Relaxed point defects in CdGa2S4 (I-4)

Each is one defect in a periodic cell, named by the atoms that it adds and removes. Nearby atoms may have rearranged, and its site needn't be the most stable one. Unless it was free, the lattice is the bulk crystal's, which may come from another functional.

P in place of one S atom (Cd8Ga16PS31, charge +1), loosely relaxed in r2SCAN:
56
Lattice="-11.1944 0 0 0 -11.1944 0 -5.5972 -5.5972 10.2069" pbc="T T T"
Cd -5.588 -11.181 0.013
Cd -5.639 -5.577 0.004
Ga -8.38 -2.784 0.003
Ga -2.856 -2.805 0.009
P -10.399 -9.174 1.004
S -0.809 -7.676 0.993
S -4.044 -9.654 1.392
S -7.13 -7.11 1.388
S -9.676 -4.059 1.411
S -4.13 -4.081 1.398
S -7.09 -1.516 1.388
S -1.55 -1.544 1.396
Ga -5.591 -8.376 2.519
Ga -11.218 -2.798 2.544
Ga -5.61 -2.794 2.568
Ga -11.048 -8.532 3.082
S -6.884 -9.891 3.65
S -9.94 -12.459 3.673
S -4.32 -12.487 3.714
S -4.315 -6.862 3.664
S -12.499 -4.32 3.682
S -6.896 -4.284 3.726
S -12.553 -9.914 3.902
S -9.885 -6.842 3.878
Cd -8.424 -13.972 5.082
Ga -5.605 -11.182 5.068
Ga -5.603 -5.585 5.082
Cd -2.807 -2.802 5.092
Ga -11.182 -11.27 5.168
Cd -8.318 -8.454 5.156
Cd -2.881 -8.285 5.181
Ga -11.256 -5.519 5.17
S -12.478 -12.515 6.528
S -6.893 -12.466 6.459
S -9.876 -9.956 6.501
S -4.334 -9.886 6.467
S -6.875 -6.888 6.476
S -12.526 -6.817 6.541
S -9.935 -4.27 6.511
S -4.316 -4.311 6.479
Ga -13.946 -11.11 7.569
Ga -8.482 -5.676 7.567
Ga -8.361 -11.21 7.656
Ga -14.045 -5.557 7.696
S -7.176 -15.384 8.642
S -15.239 -12.597 8.66
S -7.149 -9.674 8.832
S -12.697 -9.65 8.797
S -15.282 -7.108 8.833
S -9.732 -7.126 8.807
S -12.797 -15.289 8.921
S -9.609 -12.655 8.906
Cd -16.65 -11.047 10.048
Ga -8.376 -14.142 10.076
Cd -5.724 -5.697 10.12
Ga -14.072 -13.853 10.152

P in place of one S atom (Cd8Ga16PS31, charge +3), loosely relaxed in r2SCAN:
56
Lattice="-11.1944 0 0 0 -11.1944 0 -5.5972 -5.5972 10.2069" pbc="T T T"
Ga -2.892 -8.337 0.034
Cd -5.878 -5.674 0.016
Ga -2.821 -2.896 0.061
P -9.225 -10.866 0.425
Cd -0.631 -10.885 0.989
S -7.588 -0.892 1.153
S -7.294 -7.403 1.265
S -4.225 -4.199 1.338
S -9.668 -4.008 1.299
S -4.141 -9.692 1.383
S -1.535 -6.965 1.358
S -1.681 -1.783 1.691
Ga -5.716 -8.492 2.524
Ga -11.13 -2.897 2.643
Ga -11.481 -7.912 2.9
Ga -5.287 -3.096 2.928
S -12.322 -9.859 3.555
S -4.439 -6.945 3.625
S -9.878 -12.517 3.737
S -4.405 -12.425 3.689
S -9.774 -6.82 3.738
S -6.937 -4.339 3.716
S -6.986 -9.925 3.764
S -12.35 -4.362 3.867
Cd -13.888 -13.873 5.023
Cd -2.921 -8.439 4.981
Ga -11.076 -11.16 5.111
Ga -5.618 -5.662 5.108
Cd -8.362 -13.971 5.185
Ga -5.713 -11.2 5.169
Cd -8.332 -8.373 5.239
Ga -11.043 -5.603 5.245
S -4.247 -4.275 6.297
S -12.484 -12.342 6.436
S -12.468 -7.02 6.385
S -9.903 -9.862 6.538
S -4.329 -9.897 6.471
S -6.911 -12.482 6.605
S -6.766 -6.917 6.603
S -9.696 -4.389 6.604
Ga -13.832 -5.488 7.333
Ga -14.025 -11.163 7.64
Ga -8.431 -11.171 7.716
Ga -8.22 -5.646 7.826
S -12.428 -15.197 8.331
S -15.238 -12.789 8.735
S -12.819 -9.574 8.821
S -9.747 -12.639 8.872
S -7.112 -9.694 8.857
S -9.611 -7.129 8.886
S -15.29 -6.493 8.925
S -7.032 -15.302 9.101
Ga -13.841 -14.278 9.825
Cd -11.167 -5.488 9.989
Cd -16.686 -11.221 10.11
Ga -14.141 -8.247 10.101

P in place of one S atom (Cd8Ga16PS31, charge +2, atomic moments summing to 0.5 μB), loosely relaxed in r2SCAN:
56
Lattice="-11.1944 0 0 0 -11.1944 0 -5.5972 -5.5972 10.2069" pbc="T T T"
Cd -5.779 -5.612 0.04
Ga -8.345 -2.762 0.098
P -9.424 -10.551 0.535
Cd -0.762 -10.863 0.816
S -7.234 -7.3 1.316
S -1.534 -7.004 1.304
S -9.7 -4.062 1.349
S -4.125 -9.664 1.379
S -4.18 -4.161 1.375
S -7.016 -1.477 1.405
S -1.689 -1.768 1.598
Ga -5.683 -8.452 2.542
Ga -11.173 -2.876 2.618
Ga -5.558 -2.805 2.583
Ga -11.556 -7.979 2.892
S -12.431 -9.886 3.593
S -4.386 -6.922 3.644
S -9.905 -12.498 3.687
S -4.35 -12.46 3.748
S -6.955 -9.922 3.734
S -9.856 -6.868 3.726
S -6.872 -4.303 3.701
S -12.416 -4.356 3.816
Cd -2.782 -13.953 5.055
Ga -11.123 -11.18 5.089
Ga -5.663 -11.208 5.131
Cd -2.942 -8.429 5.055
Ga -5.577 -5.589 5.08
Cd -8.365 -2.793 5.087
Cd -8.322 -8.376 5.198
Ga -11.116 -5.592 5.201
S -12.495 -12.393 6.424
S -12.487 -6.99 6.431
S -4.24 -4.319 6.44
S -6.93 -12.483 6.534
S -9.91 -9.872 6.485
S -4.346 -9.907 6.512
S -6.781 -6.871 6.542
S -9.764 -4.359 6.524
Ga -13.793 -5.475 7.486
Ga -14.011 -11.183 7.631
Ga -8.436 -11.186 7.654
Ga -8.287 -5.629 7.722
S -12.381 -15.211 8.498
S -15.224 -12.779 8.745
S -9.778 -12.625 8.818
S -7.126 -9.715 8.809
S -12.802 -9.618 8.808
S -9.617 -7.133 8.808
S -7.124 -15.252 8.96
S -15.068 -6.461 9.249
Ga -13.817 -14.194 9.915
Cd -16.694 -11.208 10.082
Cd -11.143 -5.605 10.11
Ga -8.535 -13.921 10.182
Ga -8.456 -8.518 10.205

P in place of one S atom (Cd16Ga32PS63, charge -1), relaxed in r2SCAN:
112
Lattice="0 -11.1944 -10.2069 -11.1944 0 -10.2069 11.1944 0 -10.2069" pbc="T T T"
S -1.299 -9.891 -26.88
Ga -0.029 -11.187 -25.521
S 1.305 -9.92 -24.153
S -4.303 -9.924 -24.129
S -1.311 -6.859 -24.13
Ga 2.794 -11.186 -22.981
S -7.121 -9.673 -21.847
S -1.533 -9.695 -21.809
S 4.065 -9.695 -21.803
S -4.07 -7.093 -21.806
S 1.524 -7.098 -21.804
S -1.534 -4.1 -21.803
Cd -5.634 -11.162 -20.446
Ga -2.803 -8.396 -20.419
Ga 2.796 -8.396 -20.417
Cd 0.002 -5.59 -20.428
Ga -2.797 -2.796 -20.41
Cd -11.095 -11.108 -20.341
Ga -8.459 -8.487 -20.345
S -7.066 -7.126 -19.053
S -1.49 -1.53 -19.055
S -4.101 -9.669 -19.041
S 1.49 -9.668 -19.033
S 7.078 -9.667 -19.037
S -1.494 -7.124 -19.038
S 4.098 -7.124 -19.033
S -4.108 -4.069 -19.035
S 1.494 -4.066 -19.037
P -9.561 -9.824 -18.879
Ga -11.134 -8.482 -17.942
Ga -5.591 -8.379 -17.876
Ga -0.003 -8.395 -17.864
Ga 5.594 -8.397 -17.864
Ga -0.018 -2.801 -17.875
S -6.838 -9.887 -16.69
S -1.274 -9.892 -16.697
S 4.323 -9.893 -16.695
S -9.967 -6.878 -16.706
S -4.314 -6.892 -16.69
S 1.269 -6.902 -16.694
S 6.861 -6.898 -16.694
S -6.87 -4.295 -16.696
S -1.284 -4.308 -16.701
S 4.321 -4.294 -16.699
S -4.329 -1.3 -16.702
S 1.24 -1.331 -16.669
Cd -8.433 -8.387 -15.391
Ga -5.591 -11.191 -15.306
Cd -2.804 -8.399 -15.306
Cd 2.796 -8.401 -15.303
Cd 8.399 -8.394 -15.315
Ga -5.6 -5.601 -15.311
Ga -0.004 -5.594 -15.31
Ga 5.592 -5.594 -15.313
Cd -2.799 -2.798 -15.321
Cd 2.792 -2.804 -15.311
S -6.922 -6.877 -13.952
S -4.291 -9.93 -13.918
S 1.3 -9.932 -13.929
S -1.304 -6.866 -13.925
S 4.29 -6.859 -13.93
S -9.901 -4.319 -13.916
S -4.297 -4.324 -13.928
S 1.296 -4.327 -13.925
S 6.895 -4.32 -13.93
S -6.904 -1.275 -13.938
S -1.311 -1.28 -13.914
S 4.292 -1.271 -13.928
Ga -8.399 -5.601 -12.77
Ga -2.802 -5.596 -12.758
Ga 8.391 -5.594 -12.762
Ga -2.809 -0.005 -12.761
Ga 2.789 -5.6 -12.745
Ga -8.392 -0.005 -12.744
Ga 8.4 -0.005 -12.748
S -1.532 -9.719 -11.585
S -4.072 -7.101 -11.603
S 1.55 -7.096 -11.582
S -7.13 -4.108 -11.596
S -1.529 -4.11 -11.58
S 4.072 -4.088 -11.604
S -9.68 -1.518 -11.626
S -4.078 -1.494 -11.582
S 1.529 -1.491 -11.598
S 7.118 -1.507 -11.597
Ga -2.789 -8.399 -10.21
Cd -0.008 -5.652 -10.203
Cd -5.595 -5.603 -10.225
Cd 5.589 -5.598 -10.218
Ga -8.409 -2.787 -10.226
Ga -2.802 -2.8 -10.208
Ga 2.795 -2.802 -10.212
Cd -0.006 0.001 -10.225
Cd 5.596 -0.004 -10.221
S -1.516 -7.142 -8.806
S -4.107 -4.073 -8.825
S 1.483 -4.068 -8.836
S -7.097 -1.524 -8.835
S -1.497 -1.524 -8.828
S 4.096 -1.528 -8.826
Ga -5.607 -2.796 -7.667
Ga -0.004 -2.801 -7.66
Ga 5.594 -2.8 -7.659
S -1.279 -4.288 -6.489
S -4.333 -1.301 -6.498
S 1.266 -1.302 -6.493
Ga 0 -5.595 -5.105
Cd -2.806 -2.793 -5.118
Cd 2.79 -2.803 -5.106
Ga -0.002 -0.002 -5.102
Ga 5.596 -0.002 -5.102
S -1.307 -1.276 -3.725

P in place of one S atom (Cd16Ga32PS63, atomic moments summing to 0.5 μB), relaxed in r2SCAN:
112
Lattice="0 -11.1944 -10.2069 -11.1944 0 -10.2069 11.1944 0 -10.2069" pbc="T T T"
Ga -0.012 -8.397 -27.992
S -1.311 -9.881 -26.84
Ga -0.023 -11.188 -25.491
Cd 2.792 -8.378 -25.498
Ga -0.007 -5.578 -25.488
S -4.306 -9.929 -24.117
S 1.296 -9.916 -24.123
S -1.31 -6.857 -24.115
Ga 2.794 -11.192 -22.965
S -7.08 -9.693 -21.838
S -1.532 -9.696 -21.796
S 4.065 -9.699 -21.795
S -4.072 -7.092 -21.802
S 1.529 -7.091 -21.794
S -1.537 -4.093 -21.794
Cd -0.02 -0.111 -20.458
Cd -5.591 -11.193 -20.431
Cd -0.005 -11.193 -20.417
Cd 5.594 -11.193 -20.413
Ga -8.33 -8.401 -20.416
Ga -2.8 -8.391 -20.412
Ga 2.798 -8.394 -20.408
Ga 8.407 -8.407 -20.4
Cd -0.005 -5.593 -20.422
P -9.832 -9.646 -19.164
S -4.103 -9.664 -19.03
S 1.492 -9.666 -19.03
S 7.088 -9.669 -19.024
S -7.067 -7.101 -19.028
S -1.5 -7.117 -19.028
S 4.099 -7.12 -19.025
S -4.114 -4.075 -19.027
S 1.485 -4.057 -19.033
S -1.532 -1.541 -19.018
Ga -5.588 -8.381 -17.865
Ga -0.001 -8.391 -17.864
Ga 5.595 -8.394 -17.86
Ga -0.01 -2.791 -17.863
S -6.895 -9.87 -16.713
S -1.269 -9.888 -16.693
S 4.327 -9.89 -16.69
S -9.935 -6.878 -16.655
S -4.32 -6.897 -16.681
S 1.268 -6.894 -16.694
S 6.862 -6.89 -16.693
S -6.868 -4.297 -16.683
S -1.269 -4.291 -16.689
S 4.318 -4.282 -16.696
S -4.327 -1.303 -16.692
S 1.253 -1.268 -16.704
Ga -5.619 -11.186 -15.323
Ga -0.002 -11.19 -15.305
Cd -2.793 -8.396 -15.307
Cd 2.793 -8.394 -15.313
Cd 8.364 -8.371 -15.275
Ga -5.592 -5.594 -15.299
Ga 0.001 -5.594 -15.305
Ga 5.591 -5.587 -15.312
Cd -2.803 -2.797 -15.31
Cd 2.78 -2.782 -15.33
Ga -5.598 -0.001 -15.307
S -4.313 -9.92 -13.935
S 1.301 -9.92 -13.919
S -6.895 -6.863 -13.914
S -1.296 -6.87 -13.921
S 4.29 -6.859 -13.933
S -9.895 -4.312 -13.903
S -4.289 -4.325 -13.912
S 1.3 -4.314 -13.927
S 6.892 -4.315 -13.927
S -6.898 -1.276 -13.933
S -1.306 -1.283 -13.906
S 4.281 -1.266 -13.939
Ga 2.809 -11.19 -12.762
Ga -8.396 -5.591 -12.752
Ga -2.792 -5.6 -12.751
Ga 2.801 -5.585 -12.762
Ga 8.387 -5.587 -12.756
Ga -2.803 -0.003 -12.751
Ga 8.377 -0.001 -12.764
S -1.535 -9.722 -11.587
S -4.056 -7.103 -11.583
S 1.56 -7.09 -11.583
S -7.114 -4.108 -11.581
S -1.524 -4.113 -11.57
S 4.068 -4.084 -11.595
S -9.651 -1.542 -11.649
S -4.067 -1.507 -11.587
S 1.528 -1.493 -11.586
S 7.108 -1.5 -11.594
Cd -5.588 -5.609 -10.21
Cd 0.01 -5.62 -10.199
Cd 5.599 -5.584 -10.229
Ga -8.397 -2.8 -10.217
Ga -2.797 -2.801 -10.197
Ga 2.796 -2.796 -10.198
Ga 8.375 -2.806 -10.206
S -1.492 -7.135 -8.805
S -4.111 -4.066 -8.818
S 1.494 -4.069 -8.818
S -7.107 -1.512 -8.834
S -1.499 -1.522 -8.816
S 4.097 -1.523 -8.814
Ga -5.61 -2.79 -7.665
Ga -0.001 -2.795 -7.653
Ga 5.591 -2.799 -7.65
S -1.27 -4.291 -6.481
S -4.343 -1.292 -6.495
S 1.268 -1.299 -6.481
Cd -2.811 -2.79 -5.119
Cd 2.794 -2.798 -5.102
S -1.319 -1.267 -3.726
